Relaxed structures: R-3m RbTbSe2(11-20) on P63/mmc InSe(0001)

2 cells of RbTbSe2(11-20) on 8 of InSe(0001), with [1-10-1] along [11-20]; the film is strained by +0.1% and −2.7% in the plane and +0.8% along its normal. The learned potential PET-MAD placed the film on the substrate, for up to three pairs of terminations. DFT then relaxed up to 6 Å on each side of the interface, with the rest of the substrate held and the rest of the film rigid, and the same atoms of each slab alone.

The interface (48 In, 18 Rb, 84 Se and 18 Tb atoms), relaxed in r2SCAN+rVV10:
168
Lattice="-8.0513 0 0 4.0256 -13.9452 0 0 0 56" pbc="T T F"
Se -4.019 -11.615 6.699
Se 0.006 -11.615 6.699
Se -2.007 -8.129 6.699
Se 2.019 -8.129 6.699
Se -4.019 -4.643 6.699
Se 0.006 -4.643 6.699
Se -6.032 -1.156 6.699
Se -2.006 -1.156 6.699
In -2.007 -12.775 7.968
In 2.019 -12.775 7.968
In -4.02 -9.289 7.968
In 0.006 -9.289 7.968
In -6.033 -5.803 7.968
In -2.007 -5.803 7.968
In -4.02 -2.317 7.968
In 0.006 -2.317 7.968
In -2.013 -12.783 10.766
In 2.013 -12.783 10.766
In -4.026 -9.297 10.766
In 0 -9.297 10.766
In -6.038 -5.81 10.766
In -2.013 -5.81 10.766
In -4.026 -2.324 10.766
In 0 -2.324 10.766
Se -4.026 -11.621 12.034
Se 0 -11.621 12.034
Se -2.013 -8.135 12.034
Se 2.013 -8.135 12.034
Se -4.026 -4.648 12.034
Se 0 -4.648 12.034
Se -6.038 -1.162 12.034
Se -2.013 -1.162 12.034
Se -2.013 -12.783 15.163
Se 2.013 -12.783 15.163
Se -4.026 -9.297 15.163
Se 0 -9.297 15.163
Se -6.038 -5.81 15.163
Se -2.013 -5.81 15.163
Se -4.026 -2.324 15.163
Se 0 -2.324 15.163
In -4.026 -11.621 16.431
In 0 -11.621 16.431
In -2.013 -8.135 16.431
In 2.013 -8.135 16.431
In -4.026 -4.648 16.431
In 0 -4.648 16.431
In -6.038 -1.162 16.431
In -2.013 -1.162 16.431
In -4.026 -11.621 19.222
In 0 -11.621 19.222
In -2.013 -8.135 19.222
In 2.013 -8.135 19.222
In -4.026 -4.648 19.222
In 0 -4.648 19.222
In -6.038 -1.162 19.222
In -2.013 -1.162 19.222
Se -2.013 -12.783 20.489
Se 2.013 -12.783 20.489
Se -4.026 -9.297 20.489
Se 0 -9.297 20.489
Se -6.038 -5.81 20.489
Se -2.013 -5.81 20.489
Se -4.026 -2.324 20.489
Se 0 -2.324 20.489
Se -4.026 -11.621 23.618
Se 0 -11.621 23.618
Se -2.013 -8.135 23.618
Se 2.013 -8.135 23.618
Se -4.026 -4.648 23.618
Se 0 -4.648 23.618
Se -6.038 -1.162 23.618
Se -2.013 -1.162 23.618
In -2.011 -12.782 24.859
In 2.012 -12.79 24.899
In -4.036 -9.293 24.908
In 0.001 -9.288 24.87
In -6.046 -5.812 24.867
In -2.006 -5.816 24.886
In -4.019 -2.313 24.874
In 0.003 -2.323 24.895
In -2.002 -12.793 27.615
In -0.059 -9.288 27.648
In -6.15 -5.822 27.637
In 2.024 -12.822 27.714
In -4.061 -9.298 27.73
In -1.928 -5.847 27.67
In 0.072 -2.37 27.686
In -4 -2.269 27.664
Se -4.038 -4.673 28.755
Se -4.006 -11.66 28.933
Se -0.001 -11.606 28.905
Se -2.047 -8.159 28.983
Se 1.935 -8.113 28.988
Se -0.004 -4.646 29.015
Se -1.933 -1.212 29
Se -5.997 -1.127 28.954
Rb -1.969 -11.556 31.811
Se 0.962 -13.261 32.024
Se -4.901 -9.866 32.024
Se -0.992 -6.309 31.991
Rb -3.985 -4.578 32.025
Se -6.998 -2.891 31.977
Tb 1.096 -8.076 32.302
Tb -1.018 -1.109 32.312
Tb 2.055 -11.563 34.002
Tb 0.037 -4.595 34.005
Se -3.811 -13.417 34.139
Se -0.13 -9.71 34.137
Rb -2.962 -8.08 34.066
Rb -5.013 -1.107 34.055
Se -5.811 -6.439 34.177
Se -2.161 -2.743 34.187
Se 0.92 -13.161 36.242
Rb -1.971 -11.562 36.249
Se -4.864 -9.967 36.244
Se -1.094 -6.187 36.236
Se -6.878 -2.997 36.234
Tb 1.046 -8.085 36.292
Rb -3.986 -4.591 36.299
Tb -0.963 -1.097 36.295
Se -3.853 -13.457 38.354
Tb 2.054 -11.566 38.354
Se -0.091 -9.668 38.356
Rb -2.979 -8.075 38.354
Se -5.865 -6.485 38.354
Tb 0.041 -4.593 38.354
Se -2.104 -2.695 38.356
Rb -4.992 -1.103 38.354
Se 0.916 -13.154 40.48
Rb -1.972 -11.562 40.478
Se -4.859 -9.971 40.478
Tb 1.047 -8.08 40.478
Se -1.097 -6.181 40.48
Rb -3.985 -4.589 40.478
Se -6.872 -2.998 40.478
Tb -0.965 -1.107 40.478
Se -3.853 -13.457 42.602
Tb 2.054 -11.566 42.602
Se -0.091 -9.668 42.604
Rb -2.979 -8.075 42.602
Se -5.865 -6.485 42.602
Tb 0.041 -4.593 42.602
Se -2.104 -2.695 42.604
Rb -4.992 -1.103 42.602
Tb 1.048 -8.078 44.644
Tb -0.964 -1.105 44.644
Se 0.938 -13.164 44.737
Rb -1.969 -11.565 44.657
Se -4.879 -9.963 44.734
Se -1.074 -6.192 44.737
Rb -3.982 -4.592 44.657
Se -6.892 -2.99 44.734
Se -3.776 -13.358 46.761
Se -0.161 -9.772 46.765
Se -5.789 -6.385 46.761
Se -2.174 -2.799 46.765
Rb -2.975 -8.081 46.948
Rb -4.988 -1.108 46.948
Tb 2.058 -11.565 46.996
Tb 0.045 -4.593 46.996
Tb 1.053 -8.081 48.516
Tb -0.96 -1.108 48.516
Se 1.059 -13.304 49.03
Se -4.995 -9.833 49.037
Se -0.954 -6.332 49.03
Se -7.008 -2.86 49.037
Rb -1.968 -11.567 49.302
Rb -3.981 -4.594 49.302

The strained slab of R-3m RbTbSe2(11-20) alone (18 Rb, 36 Se and 18 Tb atoms), relaxed in r2SCAN+rVV10:
72
Lattice="-8.0513 0 0 4.0256 -13.9452 0 0 0 30.72" pbc="T T F"
Rb -1.974 -11.56 6.532
Rb -3.985 -4.584 6.529
Se 1.039 -13.287 6.815
Se -4.986 -9.829 6.814
Se -0.973 -6.314 6.815
Se -6.998 -2.856 6.814
Tb 1.047 -8.071 7.318
Tb -0.966 -1.098 7.319
Tb 2.052 -11.557 8.851
Rb -2.98 -8.072 8.9
Tb 0.04 -4.585 8.851
Rb -4.993 -1.099 8.901
Se -3.779 -13.364 9.076
Se -0.167 -9.75 9.076
Se -5.791 -6.392 9.076
Se -2.18 -2.777 9.075
Se 0.924 -13.153 11.107
Se -4.871 -9.962 11.107
Se -1.089 -6.181 11.106
Se -6.884 -2.989 11.107
Rb -1.972 -11.557 11.187
Tb 1.046 -8.071 11.2
Rb -3.985 -4.584 11.188
Tb -0.967 -1.098 11.2
Se -3.855 -13.45 13.241
Tb 2.051 -11.559 13.24
Se -0.093 -9.661 13.242
Rb -2.981 -8.069 13.241
Se -5.868 -6.478 13.241
Tb 0.038 -4.586 13.24
Se -2.106 -2.688 13.242
Rb -4.994 -1.096 13.241
Se 0.913 -13.147 15.366
Rb -1.975 -11.555 15.365
Se -4.861 -9.964 15.365
Tb 1.045 -8.073 15.364
Se -1.1 -6.174 15.366
Rb -3.988 -4.582 15.365
Se -6.874 -2.991 15.365
Tb -0.968 -1.1 15.364
Se -3.855 -13.45 17.489
Tb 2.051 -11.559 17.489
Se -0.093 -9.661 17.49
Rb -2.981 -8.069 17.489
Se -5.868 -6.478 17.489
Tb 0.038 -4.586 17.489
Se -2.106 -2.688 17.49
Rb -4.994 -1.096 17.489
Rb -1.972 -11.558 19.544
Tb 1.046 -8.071 19.53
Rb -3.985 -4.585 19.544
Tb -0.967 -1.098 19.53
Se 0.936 -13.157 19.623
Se -4.882 -9.956 19.621
Se -1.077 -6.185 19.623
Se -6.894 -2.983 19.621
Se -3.779 -13.351 21.648
Se -5.791 -6.378 21.648
Se -0.164 -9.765 21.651
Se -2.177 -2.792 21.651
Rb -2.977 -8.074 21.834
Rb -4.99 -1.101 21.834
Tb 2.055 -11.559 21.883
Tb 0.042 -4.586 21.883
Tb 1.05 -8.074 23.402
Tb -0.963 -1.101 23.402
Se 1.056 -13.298 23.917
Se -4.997 -9.826 23.923
Se -0.957 -6.325 23.917
Se -7.01 -2.853 23.923
Rb -1.971 -11.56 24.188
Rb -3.983 -4.588 24.188
